Relaxed surfaces of CaCuSb (P63/mmc)

Miller indices refer to the conventional cell with roughly a = 4.5 Å, c = 8.1 Å. A slab's termination, or an adsorbate's site, needn't be the most stable one. Unless it was free, the lattice is the bulk crystal's, which may come from another functional.

A (11-20) slab with O added as an adsorbate (8 Ca, 8 Cu, 1 O and 8 Sb atoms), relaxed in r2SCAN with the first 12 atoms held:
25
Lattice="7.676 0 0 0 8.2405 0 0 0 21.6676" pbc="T T F"
Sb 5.299 2.06 6.127
Sb 2.377 6.18 6.127
Ca 0 0 6.458
Cu 2.853 2.06 6.539
Ca 0 4.12 6.458
Cu 4.823 6.18 6.539
Ca 3.838 0 8.413
Ca 3.838 4.12 8.413
Sb 1.259 2.06 8.481
Cu 6.359 2.06 8.466
Cu 1.317 6.18 8.466
Sb 6.417 6.18 8.481
Sb 5.082 2.06 10.573
Cu 2.519 2.058 10.715
Sb 2.565 6.183 10.725
Cu 5.115 6.182 10.694
Ca 7.615 4.142 10.769
Ca 7.617 8.218 10.775
Cu 0.943 6.172 12.634
Sb 1.185 2.066 12.874
Cu 6.378 2.061 12.867
Ca 3.854 0.219 13.015
Ca 3.855 3.905 13.015
Sb 6.157 6.182 12.998
O 4.73 2.061 13.663

A (11-20) slab with O added as an adsorbate (8 Ca, 8 Cu, 1 O and 8 Sb atoms), relaxed in r2SCAN with the first 12 atoms held:
25
Lattice="7.676 0 0 0 8.2405 0 0 0 21.6676" pbc="T T F"
Sb 5.299 2.06 6.127
Sb 2.377 6.18 6.127
Ca 0 0 6.458
Cu 2.853 2.06 6.539
Ca 0 4.12 6.458
Cu 4.823 6.18 6.539
Ca 3.838 0 8.413
Ca 3.838 4.12 8.413
Sb 1.259 2.06 8.481
Cu 6.359 2.06 8.466
Cu 1.317 6.18 8.466
Sb 6.417 6.18 8.481
Ca 7.646 4.055 10.525
Sb 5.061 2.223 10.639
Cu 5.159 5.878 10.729
Cu 2.48 2.105 10.755
Sb 2.582 6.257 10.766
Ca 7.628 8.127 10.872
Ca 4.047 0.066 12.649
Cu 6.644 1.891 12.628
Cu 1.14 5.229 12.694
O 6.218 8.072 12.652
Ca 3.919 4.134 12.757
Sb 1.353 2.521 13.077
Sb 6.437 6.015 13.083

A (11-20) slab (8 Ca, 8 Cu and 8 Sb atoms), relaxed in r2SCAN with the first 12 atoms held:
24
Lattice="7.676 0 0 0 8.2405 0 0 0 21.6676" pbc="T T F"
Sb 5.299 2.06 6.127
Sb 2.377 6.18 6.127
Ca 0 0 6.458
Cu 2.853 2.06 6.539
Ca 0 4.12 6.458
Cu 4.823 6.18 6.539
Ca 3.838 0 8.413
Ca 3.838 4.12 8.413
Sb 1.259 2.06 8.481
Cu 6.359 2.06 8.466
Cu 1.317 6.18 8.466
Sb 6.417 6.18 8.481
Cu 2.523 2.059 10.7
Sb 5.1 2.059 10.688
Sb 2.584 6.183 10.685
Cu 5.16 6.18 10.704
Ca 0.003 4.123 10.75
Ca 0.007 8.234 10.762
Cu 6.697 2.057 12.629
Cu 0.988 6.164 12.626
Ca 3.844 0.002 12.713
Ca 3.842 4.122 12.709
Sb 1.466 2.071 13.04
Sb 6.219 6.184 13.043
